Relaxed structures from a DFT study of these cases:
- MoCl5 adsorbed on a full inhibitor layer of acetylacetone (enol) (bound by Hacac + OH* → C5H7O2* + H2O; 2.8 per nm²) on Cu2O(100) with 5.6 bridging OH per nm² (a model of copper's native oxide)
- the reaction [C5H7O2]* + MoCl5 → Cl* + [C5H7O2]MoCl4* at a full inhibitor layer of acetylacetone (enol) (bound by Hacac + OH* → C5H7O2* + H2O; 2.8 per nm²) on Cu2O(100) with 5.6 bridging OH per nm² (a model of copper's native oxide)
- the reaction O-H* + MoCl5 → O-MoCl4* + HCl at a full inhibitor layer of acetylacetone (enol) (bound by Hacac + OH* → C5H7O2* + H2O; 2.8 per nm²) on Cu2O(100) with 5.6 bridging OH per nm² (a model of copper's native oxide)
- MoCl5 adsorbed on a full inhibitor layer of acetylacetone (enol) (bound by Hacac + OH* → C5H7O2* + H2O; 2.8 per nm²), less one molecule per cell, on Cu2O(100) with 5.6 bridging OH per nm² (a model of copper's native oxide)
- the reaction O-H* + MoCl5 → O-MoCl4* + HCl at a full inhibitor layer of acetylacetone (enol) (bound by Hacac + OH* → C5H7O2* + H2O; 2.8 per nm²), less one molecule per cell, on Cu2O(100) with 5.6 bridging OH per nm² (a model of copper's native oxide)
- the reaction [C5H7O2]* + MoCl5 → Cl* + [C5H7O2]MoCl4* at a full inhibitor layer of acetylacetone (enol) (bound by Hacac + OH* → C5H7O2* + H2O; 2.8 per nm²), less one molecule per cell, on Cu2O(100) with 5.6 bridging OH per nm² (a model of copper's native oxide)

They can include metastable forms and reference structures, such as a clean host or a free molecule. Learned potentials proposed many of the starting structures, and made any amorphous part.

A slab (C20Cl5Cu64H40MoO44, net moment 2.9 μB), relaxed in r2SCAN+rVV10 with the first 56 atoms held:
174
Lattice="11.9648 0 0 0 11.9648 0 0 0 30" pbc="T T F"
H 2.984 0.804 6.008
H 8.967 0.816 6.012
H 5.975 3.802 6.002
H 11.955 3.81 6.005
H 2.991 6.791 6.003
H 8.97 6.787 6
H 5.982 9.79 6.003
H 11.963 9.783 6.015
O 5.976 2.989 6.521
O 11.957 2.994 6.521
O 2.989 5.976 6.522
O 8.971 5.975 6.521
O 5.98 8.975 6.521
O 11.962 8.967 6.53
O 2.984 11.954 6.526
O 8.966 11.963 6.525
Cu 1.565 0.014 7.71
Cu 4.402 0.014 7.711
Cu 7.549 0.019 7.712
Cu 10.384 0.017 7.71
Cu 1.411 3.013 7.706
Cu 4.558 3.011 7.706
Cu 7.394 3.013 7.707
Cu 10.54 3.014 7.707
Cu 1.57 6.001 7.707
Cu 4.406 5.999 7.709
Cu 7.552 5.999 7.706
Cu 10.388 6.001 7.708
Cu 1.416 8.988 7.714
Cu 4.563 8.997 7.707
Cu 7.397 8.995 7.708
Cu 10.542 8.988 7.713
O 5.975 0.001 8.656
O 2.984 2.989 8.651
O 8.967 2.991 8.653
O 5.98 5.982 8.652
O 11.962 5.983 8.652
O 2.992 8.972 8.655
O 8.968 8.971 8.656
O 11.957 11.963 8.655
Cu 2.983 1.487 9.713
Cu 5.978 1.505 9.71
Cu 8.969 1.488 9.714
Cu 11.959 1.503 9.708
Cu 2.985 4.491 9.708
Cu 5.98 4.481 9.716
Cu 8.97 4.493 9.71
Cu 11.96 4.482 9.714
Cu 2.989 7.469 9.715
Cu 5.978 7.486 9.708
Cu 8.969 7.469 9.718
Cu 11.961 7.485 9.71
Cu 2.986 10.476 9.71
Cu 5.977 10.463 9.717
Cu 8.969 10.476 9.71
Cu 11.958 10.46 9.715
O 6.023 2.99 10.789
O 11.933 2.989 10.789
O 2.919 5.978 10.788
O 9.034 5.978 10.787
O 0.055 8.97 10.79
O 5.92 8.971 10.787
O 3.026 11.961 10.789
O 8.939 11.962 10.791
Cu 4.513 2.966 11.836
Cu 4.41 5.945 11.845
Cu 7.511 5.927 11.81
Cu 10.503 8.934 11.822
Cu 7.415 8.96 11.843
Cu 1.522 11.943 11.841
Cu 7.498 0.014 11.928
Cu 10.412 0.007 11.88
Cu 1.443 2.986 11.874
Cu 7.519 2.966 11.868
Cu 10.497 2.989 11.929
Cu 10.51 5.948 11.891
Cu 1.533 8.944 11.893
Cu 4.486 8.963 11.935
Cu 4.519 11.958 11.869
Cu 1.498 5.974 11.951
O 5.965 5.899 12.802
O 8.961 8.925 12.821
O 2.985 2.969 12.858
O 11.958 11.957 12.861
O 5.993 0.015 12.963
O 8.994 2.956 12.962
O 0.006 5.937 13.004
O 2.999 8.925 12.998
Cu 3.046 1.425 13.84
Cu 6.038 4.392 13.837
Cu 8.989 7.396 13.828
Cu 6.052 7.454 13.753
Cu 0.034 10.407 13.835
Cu 9.062 10.436 13.837
Cu 0.105 1.497 13.889
Cu 6.03 1.598 13.901
Cu 3.063 4.476 13.884
Cu 8.998 4.552 13.885
Cu 0.029 7.546 13.897
Cu 3.041 10.536 13.891
Cu 8.99 1.41 14.013
Cu 5.946 10.438 14.008
Cu 11.954 4.413 14.079
Cu 2.933 7.398 14.073
O 3.103 0.03 15.026
O 9.004 6.009 15.022
O 6.066 8.837 14.992
O 0.054 9.012 15.021
O 0.157 2.859 15.146
O 6.09 3.032 15.063
O 3.076 5.838 15.14
O 9.105 11.81 15.077
H 3.999 0.018 15.424
H 6.983 3.022 15.46
H 9.876 6.003 15.465
H 0.933 8.998 15.452
O 8.728 2.561 15.765
O 2.607 8.529 15.848
O 5.692 11.534 15.809
O 11.582 5.55 15.852
H 5.725 6.563 16.096
C 6.1 8.644 16.295
H 2.907 3.605 16.439
C 3.207 5.707 16.447
H 10.397 9.915 16.413
C 9.215 11.682 16.384
H 1.607 1.068 16.486
C 0.293 2.742 16.453
H 7.374 6.968 16.549
H 8.663 9.639 16.53
H 11.867 0.658 16.56
H 4.587 4.098 16.559
C 6.324 7.238 16.718
C 0.648 1.373 16.922
C 8.879 2.136 16.946
C 3.574 4.338 16.903
C 9.473 10.297 16.861
C 11.758 5.13 17.029
C 2.746 8.093 17.027
C 5.744 11.024 16.968
C 5.969 9.653 17.226
C 9.129 0.774 17.263
C 0.148 3.786 17.335
C 3.065 6.745 17.338
H 8.843 4.131 17.696
H 6.071 7.09 17.765
H 11.417 7.091 17.794
H 2.542 10.07 17.793
H 9.532 10.242 17.946
H 6.131 0.871 18.01
H 0.697 1.314 18.008
H 3.531 4.244 17.985
H 4.471 0.313 18.11
C 8.745 3.112 18.066
C 5.514 11.944 18.13
C 11.544 6.076 18.167
C 2.53 9.045 18.162
H 9.244 0.531 18.311
H 6.013 9.339 18.262
H 0.29 3.552 18.382
H 3.236 6.512 18.382
H 7.756 3.021 18.527
H 1.554 8.844 18.618
H 10.65 5.791 18.735
H 9.467 2.931 18.861
H 0.409 6.031 18.874
H 3.28 8.901 18.942
H 5.712 11.469 19.089
Cl 8.517 7.91 19.408
Cl 5.981 4.862 19.643
Cl 5.352 7.996 20.341
Mo 7.221 6.497 20.654
Cl 9.065 5.019 20.865
Cl 7.087 6.778 22.871

A slab (C20Cl5Cu64H40MoO44, net moment 1 μB), relaxed in r2SCAN+rVV10 with the first 56 atoms held:
174
Lattice="11.9648 0 0 0 11.9648 0 0 0 30" pbc="T T F"
H 2.984 0.804 6.008
H 8.967 0.816 6.012
H 5.975 3.802 6.002
H 11.955 3.81 6.005
H 2.991 6.791 6.003
H 8.97 6.787 6
H 5.982 9.79 6.003
H 11.963 9.783 6.015
O 5.976 2.989 6.521
O 11.957 2.994 6.521
O 2.989 5.976 6.522
O 8.971 5.975 6.521
O 5.98 8.975 6.521
O 11.962 8.967 6.53
O 2.984 11.954 6.526
O 8.966 11.963 6.525
Cu 1.565 0.014 7.71
Cu 4.402 0.014 7.711
Cu 7.549 0.019 7.712
Cu 10.384 0.017 7.71
Cu 1.411 3.013 7.706
Cu 4.558 3.011 7.706
Cu 7.394 3.013 7.707
Cu 10.54 3.014 7.707
Cu 1.57 6.001 7.707
Cu 4.406 5.999 7.709
Cu 7.552 5.999 7.706
Cu 10.388 6.001 7.708
Cu 1.416 8.988 7.714
Cu 4.563 8.997 7.707
Cu 7.397 8.995 7.708
Cu 10.542 8.988 7.713
O 5.975 0.001 8.656
O 2.984 2.989 8.651
O 8.967 2.991 8.653
O 5.98 5.982 8.652
O 11.962 5.983 8.652
O 2.992 8.972 8.655
O 8.968 8.971 8.656
O 11.957 11.963 8.655
Cu 2.983 1.487 9.713
Cu 5.978 1.505 9.71
Cu 8.969 1.488 9.714
Cu 11.959 1.503 9.708
Cu 2.985 4.491 9.708
Cu 5.98 4.481 9.716
Cu 8.97 4.493 9.71
Cu 11.96 4.482 9.714
Cu 2.989 7.469 9.715
Cu 5.978 7.486 9.708
Cu 8.969 7.469 9.718
Cu 11.961 7.485 9.71
Cu 2.986 10.476 9.71
Cu 5.977 10.463 9.717
Cu 8.969 10.476 9.71
Cu 11.958 10.46 9.715
O 3.125 0 10.785
O 8.846 -0.001 10.789
O 6.008 2.989 10.791
O 11.931 2.991 10.788
O 2.898 5.978 10.785
O 9.072 5.977 10.787
O 0.002 8.968 10.79
O 5.959 8.97 10.791
Cu 4.498 2.98 11.84
Cu 4.406 5.98 11.817
Cu 7.543 5.952 11.797
Cu 10.461 8.96 11.848
Cu 1.577 11.91 11.764
Cu 10.368 11.934 11.797
Cu 1.454 2.987 11.861
Cu 7.501 2.978 11.873
Cu 10.474 2.98 11.907
Cu 10.532 5.968 11.915
Cu 1.505 8.979 11.857
Cu 4.501 8.975 11.904
Cu 7.426 8.96 11.885
Cu 4.572 11.927 11.935
Cu 1.485 6.006 11.958
Cu 7.463 11.953 12
O 5.978 5.956 12.75
O 11.96 11.869 12.69
O 2.979 2.986 12.878
O 2.992 9.004 12.93
O 8.948 8.971 12.899
O 8.979 2.966 12.96
O 0.017 6.002 13.045
O 6.002 11.899 13.101
Cu 0.094 1.447 13.658
Cu 5.978 4.445 13.779
Cu 6.014 7.451 13.792
Cu 11.945 10.399 13.777
Cu 3.115 1.45 13.87
Cu 5.971 1.578 13.924
Cu 3.022 4.529 13.859
Cu 9.033 4.563 13.88
Cu 9.054 7.42 13.867
Cu 11.951 7.619 13.918
Cu 8.996 10.489 13.916
Cu 3.106 10.567 13.893
Cu 8.864 1.452 14.049
Cu 2.937 7.494 14.01
Cu 0.019 4.438 14.058
Cu 5.942 10.381 14.185
O 0.127 2.78 14.946
O 3.149 0.04 15.036
O 5.962 3.079 14.994
O 9.114 6.008 15.032
O 11.955 9.081 15.047
O 3.037 5.945 15.066
O 6.018 8.737 15.122
O 8.994 11.877 15.146
H 6.826 3.078 15.453
H 10 5.969 15.45
H 0.884 9.087 15.451
H 3.97 0.026 15.561
O 8.539 2.635 15.792
O 2.584 8.66 15.777
O 11.644 5.383 15.918
H 11.477 0.47 15.971
O 5.759 11.401 16.079
H 1.247 0.706 16.155
C 0.096 2.48 16.231
H 5.718 6.403 16.231
H 4.293 4.037 16.309
C 3.139 5.824 16.376
H 7.426 6.78 16.381
C 6.153 8.481 16.409
C 0.27 1.035 16.524
H 10.433 10.1 16.493
C 9.146 11.792 16.454
H 2.578 3.802 16.626
H 8.724 9.72 16.644
C 6.429 7.056 16.747
C 3.432 4.452 16.847
C 8.696 2.232 16.98
C 11.648 4.801 17.043
C 2.682 8.217 16.959
C 9.495 10.433 16.953
C 11.885 3.416 17.227
C 5.96 10.857 17.195
C 9.031 0.894 17.314
C 2.988 6.869 17.265
C 6.11 9.449 17.38
H 0.198 0.82 17.589
H 8.601 4.222 17.728
H 6.367 6.869 17.818
H 1.817 9.998 17.771
H 3.631 4.413 17.915
Cl 3.17 1.245 17.988
H 9.59 10.409 18.037
C 8.46 3.204 18.091
H 10.492 6.268 18.059
C 2.471 9.184 18.085
H 6.023 0.796 18.193
H 11.902 3.037 18.241
C 11.372 5.649 18.248
H 3.089 6.607 18.311
H 3.437 9.632 18.341
H 9.2 0.684 18.361
H 7.422 3.103 18.434
H 0.253 6.33 18.388
H 6.26 9.11 18.397
C 6.068 11.701 18.428
H 9.102 3.006 18.95
H 2.084 8.703 18.982
H 6.994 11.468 18.96
H 5.251 11.465 19.116
H 11.242 5.067 19.156
Cl 5.098 3.128 19.851
Mo 2.901 2.167 20.053
Cl 0.687 1.248 20.164
Cl 2.033 4.263 20.299
Cl 3.567 0.928 21.808

A slab (C20Cu64H40O44), relaxed in r2SCAN+rVV10 with the first 56 atoms held:
168
Lattice="11.9648 0 0 0 11.9648 0 0 0 27.5" pbc="T T F"
H 2.984 0.804 6.008
H 8.967 0.816 6.012
H 5.975 3.802 6.002
H 11.955 3.81 6.005
H 2.991 6.791 6.003
H 8.97 6.787 6
H 5.982 9.79 6.003
H 11.963 9.783 6.015
O 5.976 2.989 6.521
O 11.957 2.994 6.521
O 2.989 5.976 6.522
O 8.971 5.975 6.521
O 5.98 8.975 6.521
O 11.962 8.967 6.53
O 2.984 11.954 6.526
O 8.966 11.963 6.525
Cu 1.565 0.014 7.71
Cu 4.402 0.014 7.711
Cu 7.549 0.019 7.711
Cu 10.384 0.017 7.71
Cu 1.411 3.013 7.706
Cu 4.558 3.011 7.706
Cu 7.394 3.013 7.707
Cu 10.54 3.014 7.707
Cu 1.57 6.001 7.706
Cu 4.406 5.999 7.708
Cu 7.552 5.999 7.706
Cu 10.388 6.001 7.708
Cu 1.416 8.988 7.714
Cu 4.563 8.997 7.706
Cu 7.397 8.995 7.708
Cu 10.542 8.988 7.713
O 5.975 0.001 8.656
O 2.984 2.989 8.651
O 8.967 2.991 8.653
O 5.98 5.982 8.652
O 11.962 5.983 8.652
O 2.992 8.972 8.655
O 8.968 8.971 8.656
O 11.957 11.963 8.655
Cu 2.983 1.487 9.713
Cu 5.978 1.505 9.71
Cu 8.969 1.488 9.714
Cu 11.959 1.503 9.708
Cu 2.985 4.491 9.708
Cu 5.98 4.481 9.716
Cu 8.97 4.493 9.71
Cu 11.96 4.482 9.714
Cu 2.989 7.469 9.715
Cu 5.978 7.486 9.708
Cu 8.969 7.469 9.718
Cu 11.961 7.485 9.71
Cu 2.986 10.476 9.71
Cu 5.977 10.463 9.717
Cu 8.969 10.476 9.71
Cu 11.958 10.46 9.715
O 6.046 2.991 10.79
O 11.898 2.99 10.788
O 2.929 5.977 10.788
O 9.035 5.978 10.79
O 0.06 8.97 10.79
O 5.919 8.97 10.789
O 3.048 11.962 10.789
O 8.907 11.962 10.79
Cu 1.426 2.978 11.848
Cu 4.526 2.951 11.82
Cu 7.515 5.945 11.821
Cu 10.505 8.936 11.821
Cu 1.527 11.927 11.818
Cu 7.481 0.004 11.948
Cu 7.526 2.981 11.892
Cu 10.476 2.993 11.95
Cu 1.504 5.986 11.946
Cu 4.419 5.971 11.851
Cu 10.517 5.975 11.888
Cu 1.543 8.961 11.887
Cu 4.495 8.974 11.948
Cu 7.408 8.961 11.851
Cu 4.528 11.957 11.89
Cu 10.397 11.955 11.852
O 2.979 2.949 12.815
O 5.972 5.948 12.82
O 8.961 8.938 12.819
O 11.95 11.932 12.82
O 8.986 2.974 13.011
O 0.013 5.975 13.005
O 3.003 8.952 13.006
O 5.989 11.954 13.007
Cu 3.007 1.415 13.817
Cu 0.08 1.533 13.77
Cu 6.021 4.414 13.82
Cu 3.083 4.513 13.765
Cu 9.005 7.402 13.818
Cu 6.071 7.512 13.772
Cu 0.037 10.397 13.821
Cu 9.07 10.502 13.769
Cu 5.994 1.606 13.894
Cu 8.988 4.594 13.892
Cu 0.013 7.592 13.893
Cu 2.981 10.573 13.886
Cu 8.974 1.424 14.048
Cu 0 4.425 14.039
Cu 2.997 7.403 14.042
Cu 5.973 10.404 14.042
O 3.016 0.052 15.052
O 0.117 2.852 15.1
O 6.055 3.052 15.057
O 3.125 5.828 15.098
O 9.042 6.041 15.055
O 6.104 8.831 15.101
O 0.07 9.036 15.058
O 9.111 11.814 15.104
H 6.953 3.028 15.444
H 9.941 6.023 15.442
H 0.967 9.011 15.448
H 3.909 0.027 15.452
O 8.6 2.504 15.943
O 11.608 5.521 15.927
O 2.623 8.484 15.934
O 5.564 11.482 15.928
H 11.657 0.574 16.319
H 2.707 3.54 16.309
H 5.716 6.548 16.329
H 8.711 9.516 16.296
H 1.404 0.932 16.417
C 0.143 2.646 16.387
H 4.418 3.906 16.402
C 3.152 5.615 16.384
H 7.425 6.926 16.404
C 6.145 8.626 16.388
H 10.412 9.907 16.426
C 9.122 11.598 16.39
C 0.42 1.239 16.795
C 3.434 4.206 16.784
C 6.442 7.222 16.794
C 9.417 10.192 16.79
C 8.624 1.983 17.085
C 11.644 5.007 17.072
C 2.676 7.97 17.078
C 5.648 10.979 17.075
C 8.907 0.618 17.339
C 11.919 3.641 17.331
C 2.961 6.605 17.333
C 5.957 9.62 17.333
H 0.371 1.108 17.875
H 3.391 4.07 17.864
H 6.411 7.091 17.874
H 9.353 10.05 17.868
H 5.919 0.854 18.107
H 7.32 3.323 18.1
H 11.919 6.831 18.133
H 2.975 9.785 18.145
H 4.298 0.186 18.224
H 9.025 3.713 18.248
C 11.334 5.915 18.235
H 10.279 6.2 18.179
C 2.379 8.876 18.246
H 1.327 9.175 18.194
C 5.361 11.89 18.241
C 8.311 2.887 18.251
H 8.936 0.299 18.372
H 11.96 3.33 18.366
H 3.01 6.291 18.367
H 6.026 9.313 18.368
H 8.342 2.378 19.213
H 11.526 5.455 19.204
H 2.57 8.409 19.212
H 5.601 11.443 19.205

A slab (C20Cu64H40O44), relaxed in r2SCAN+rVV10 with the first 56 atoms held:
168
Lattice="11.9648 0 0 0 11.9648 0 0 0 27.5" pbc="T T F"
H 2.984 0.804 6.008
H 8.967 0.816 6.012
H 5.975 3.802 6.002
H 11.955 3.81 6.005
H 2.991 6.791 6.003
H 8.97 6.787 6
H 5.982 9.79 6.003
H 11.963 9.783 6.015
O 5.976 2.989 6.521
O 11.957 2.994 6.521
O 2.989 5.976 6.522
O 8.971 5.975 6.521
O 5.98 8.975 6.521
O 11.962 8.967 6.53
O 2.984 11.954 6.526
O 8.966 11.963 6.525
Cu 1.565 0.014 7.71
Cu 4.402 0.014 7.711
Cu 7.549 0.019 7.711
Cu 10.384 0.017 7.71
Cu 1.411 3.013 7.706
Cu 4.558 3.011 7.706
Cu 7.394 3.013 7.707
Cu 10.54 3.014 7.707
Cu 1.57 6.001 7.706
Cu 4.406 5.999 7.708
Cu 7.552 5.999 7.706
Cu 10.388 6.001 7.708
Cu 1.416 8.988 7.714
Cu 4.563 8.997 7.706
Cu 7.397 8.995 7.708
Cu 10.542 8.988 7.713
O 5.975 0.001 8.656
O 2.984 2.989 8.651
O 8.967 2.991 8.653
O 5.98 5.982 8.652
O 11.962 5.983 8.652
O 2.992 8.972 8.655
O 8.968 8.971 8.656
O 11.957 11.963 8.655
Cu 2.983 1.487 9.713
Cu 5.978 1.505 9.71
Cu 8.969 1.488 9.714
Cu 11.959 1.503 9.708
Cu 2.985 4.491 9.708
Cu 5.98 4.481 9.716
Cu 8.97 4.493 9.71
Cu 11.96 4.482 9.714
Cu 2.989 7.469 9.715
Cu 5.978 7.486 9.708
Cu 8.969 7.469 9.718
Cu 11.961 7.485 9.71
Cu 2.986 10.476 9.71
Cu 5.977 10.463 9.717
Cu 8.969 10.476 9.71
Cu 11.958 10.46 9.715
O 6.024 2.991 10.79
O 11.922 2.989 10.788
O 2.938 5.977 10.788
O 9.02 5.979 10.79
O 0.045 8.97 10.791
O 5.936 8.97 10.791
O 3.036 11.963 10.789
O 8.925 11.962 10.791
Cu 4.512 2.954 11.832
Cu 7.504 5.943 11.828
Cu 10.497 8.94 11.834
Cu 1.525 11.929 11.833
Cu 1.433 2.984 11.872
Cu 7.517 2.977 11.873
Cu 10.488 2.994 11.934
Cu 1.508 5.982 11.94
Cu 4.416 5.972 11.867
Cu 10.507 5.966 11.88
Cu 1.533 8.957 11.88
Cu 4.502 8.968 11.938
Cu 7.416 8.968 11.869
Cu 4.525 11.944 11.877
Cu 7.491 11.961 11.937
Cu 10.404 11.96 11.87
O 5.967 5.944 12.837
O 8.963 8.948 12.848
O 11.954 11.935 12.845
O 2.98 2.956 12.85
O 8.987 2.975 12.976
O 0.01 5.959 12.987
O 3.003 8.945 12.984
O 5.993 11.931 12.985
Cu 3.048 1.408 13.827
Cu 0.085 1.523 13.811
Cu 6.025 4.399 13.82
Cu 3.074 4.516 13.807
Cu 9.009 7.4 13.828
Cu 6.086 7.504 13.791
Cu 0.031 10.39 13.828
Cu 9.041 10.507 13.809
Cu 6.001 1.583 13.873
Cu 8.979 4.587 13.873
Cu 0 7.573 13.879
Cu 3.016 10.557 13.879
Cu 8.998 1.43 14.019
Cu 0.031 4.41 14.024
Cu 3.006 7.4 14.029
Cu 6.023 10.389 14.034
O 3.092 0.032 15.047
O 6.058 3.024 15.04
O 9.032 6.023 15.048
O 0.054 9.014 15.049
O 0.14 2.856 15.119
O 3.117 5.846 15.122
O 6.139 8.826 15.114
O 9.086 11.845 15.116
H 3.993 0.005 15.428
H 6.952 3.002 15.434
H 9.929 5.995 15.439
H 0.951 8.988 15.439
O 8.637 2.569 15.889
O 11.589 5.526 15.89
O 2.606 8.515 15.897
O 5.646 11.491 15.911
H 1.578 1.007 16.397
C 0.28 2.697 16.406
H 2.868 3.588 16.415
H 4.564 4.016 16.428
C 3.234 5.679 16.41
H 5.805 6.553 16.36
H 7.506 6.954 16.435
C 6.206 8.637 16.402
H 8.758 9.613 16.433
H 10.473 9.968 16.413
C 9.212 11.684 16.404
H 11.837 0.616 16.453
C 0.622 1.313 16.841
C 3.587 4.296 16.84
C 6.52 7.242 16.821
C 9.515 10.291 16.84
C 8.815 2.109 17.041
C 11.769 5.069 17.045
C 2.749 8.047 17.054
C 5.731 11.001 17.064
C 9.104 0.749 17.323
C 0.147 3.723 17.326
C 3.074 6.697 17.335
C 6.026 9.642 17.337
H 8.628 4.079 17.834
H 0.665 1.224 17.925
H 3.592 4.194 17.924
H 11.907 7.007 17.915
H 6.486 7.121 17.903
H 9.535 10.195 17.924
H 3.009 9.941 17.986
H 4.502 0.432 18.096
H 6.221 0.78 18.165
C 8.679 3.058 18.208
C 11.553 6.015 18.199
C 2.516 8.993 18.204
C 5.486 11.938 18.218
H 1.443 9.197 18.274
H 9.246 0.48 18.362
H 0.303 3.458 18.363
H 10.477 6.092 18.387
H 3.202 6.423 18.374
H 6.103 9.349 18.375
H 7.763 2.835 18.763
H 9.516 2.954 18.901
H 0.076 5.685 19.116
H 2.861 8.599 19.16
H 5.546 11.451 19.191

A slab (C20Cl5Cu64H40MoO44, net moment 1 μB), relaxed in r2SCAN+rVV10 with the first 56 atoms held:
174
Lattice="11.9648 0 0 0 11.9648 0 0 0 30" pbc="T T F"
H 2.984 0.804 6.008
H 8.967 0.816 6.012
H 5.975 3.802 6.002
H 11.955 3.81 6.005
H 2.991 6.791 6.003
H 8.97 6.787 6
H 5.982 9.79 6.003
H 11.963 9.783 6.015
O 5.976 2.989 6.521
O 11.957 2.994 6.521
O 2.989 5.976 6.522
O 8.971 5.975 6.521
O 5.98 8.975 6.521
O 11.962 8.967 6.53
O 2.984 11.954 6.526
O 8.966 11.963 6.525
Cu 1.565 0.014 7.71
Cu 4.402 0.014 7.711
Cu 7.549 0.019 7.712
Cu 10.384 0.017 7.71
Cu 1.411 3.013 7.706
Cu 4.558 3.011 7.706
Cu 7.394 3.013 7.707
Cu 10.54 3.014 7.707
Cu 1.57 6.001 7.707
Cu 4.406 5.999 7.709
Cu 7.552 5.999 7.706
Cu 10.388 6.001 7.708
Cu 1.416 8.988 7.714
Cu 4.563 8.997 7.707
Cu 7.397 8.995 7.708
Cu 10.542 8.988 7.713
O 5.975 0.001 8.656
O 2.984 2.989 8.651
O 8.967 2.991 8.653
O 5.98 5.982 8.652
O 11.962 5.983 8.652
O 2.992 8.972 8.655
O 8.968 8.971 8.656
O 11.957 11.963 8.655
Cu 2.983 1.487 9.713
Cu 5.978 1.505 9.71
Cu 8.969 1.488 9.714
Cu 11.959 1.503 9.708
Cu 2.985 4.491 9.708
Cu 5.98 4.481 9.716
Cu 8.97 4.493 9.71
Cu 11.96 4.482 9.714
Cu 2.989 7.469 9.715
Cu 5.978 7.486 9.708
Cu 8.969 7.469 9.718
Cu 11.961 7.485 9.71
Cu 2.986 10.476 9.71
Cu 5.977 10.463 9.717
Cu 8.969 10.476 9.71
Cu 11.958 10.46 9.715
O 3.043 0 10.774
O 0.009 2.996 10.808
O 6.093 2.986 10.792
O 3.035 5.98 10.799
O 8.852 5.973 10.781
O 5.965 8.969 10.78
O 11.936 8.971 10.775
O 8.918 11.959 10.804
Cu 1.515 0.134 11.783
Cu 10.466 0.082 11.799
Cu 10.397 5.891 11.769
Cu 1.508 8.906 11.794
Cu 10.397 8.978 11.791
Cu 10.503 2.871 11.927
Cu 1.532 3.145 11.866
Cu 4.598 3.099 11.858
Cu 7.366 5.949 11.87
Cu 1.52 5.957 11.85
Cu 4.518 8.924 11.904
Cu 7.428 9.007 11.874
Cu 4.526 11.902 11.862
Cu 7.423 11.879 11.878
Cu 7.509 2.756 11.979
Cu 4.468 6.002 11.961
O 0.014 0.302 12.824
O 11.91 5.851 12.792
O 3.085 3.298 12.885
O 2.984 8.848 12.883
O 8.925 9.035 12.908
O 9.036 2.564 13.011
O 5.952 5.901 13.044
O 5.97 11.889 12.993
Cu 5.76 1.702 13.649
Cu 11.893 7.494 13.615
Cu 0.091 10.572 13.559
Cu 3.056 1.62 13.668
Cu 6.221 4.118 13.653
Cu 8.877 4.258 13.738
Cu 8.928 7.363 13.685
Cu 6.12 7.605 13.747
Cu 2.928 10.526 13.668
Cu 9.467 10.545 13.812
Cu 0.364 1.765 13.901
Cu 0.306 4.478 13.99
Cu 3.085 4.811 13.994
Cu 3.074 7.445 14.106
Cu 5.751 10.438 14.12
O 0.018 9.043 14.598
O 2.87 0.101 14.69
Cu 9.785 2.014 14.661
O 8.922 5.825 14.71
H 0.902 9.037 15.026
O 6.089 8.894 15.133
O 0.872 3.099 15.151
H 9.783 5.797 15.184
O 10.114 11.679 15.156
O 3.309 6.09 15.407
H 3.572 11.955 15.368
Cl 5.336 3.061 15.495
Cl 7.482 0.789 15.563
O 11.446 5.532 15.673
O 2.41 8.808 15.678
H 10.143 9.152 15.986
H 6.016 6.423 16.091
H 7.607 7.097 16.329
H 8.528 9.814 16.314
O 4.904 11.301 16.287
O 10.321 2.253 16.444
C 6.028 8.53 16.393
C 10.065 11.254 16.377
C 0.995 3.123 16.453
H 2.625 1.775 16.644
C 9.583 9.855 16.612
H 1.046 1.021 16.723
C 3.155 6.163 16.706
C 6.57 7.169 16.674
C 11.768 5.275 16.864
C 2.14 8.442 16.854
C 1.613 1.902 17.04
H 3.409 4.07 17.015
C 0.614 4.182 17.25
H 0.221 9.178 17.304
C 4.832 10.546 17.288
Mo 6.61 1.974 17.35
C 2.591 7.222 17.395
C 5.486 9.289 17.4
C 10.353 0.099 17.466
C 10.386 1.505 17.463
C 3.675 5.011 17.485
H 4.767 5.06 17.505
H 1.481 10.379 17.476
H 11.124 7.173 17.586
O 7.653 3.233 17.689
H 6.519 6.915 17.731
C 1.243 9.333 17.664
H 9.646 9.568 17.662
C 11.174 6.142 17.936
H 1.66 1.948 18.126
H 10.145 5.813 18.119
H 3.282 11.712 18.202
H 0.834 4.085 18.304
H 5.453 8.818 18.374
H 10.321 11.593 18.44
H 3.32 5.019 18.512
H 2.459 7.072 18.458
C 4.028 10.973 18.486
Cl 4.745 2.282 18.686
H 10.395 3.266 18.684
H 1.27 9.116 18.731
Cl 7.28 0.297 18.794
C 10.43 2.187 18.805
H 11.718 6.087 18.878
H 7.745 4.509 19.025
H 3.558 10.119 18.972
H 4.7 11.44 19.21
H 11.335 1.907 19.35
H 9.58 1.86 19.408
Cl 7.786 5.417 19.95
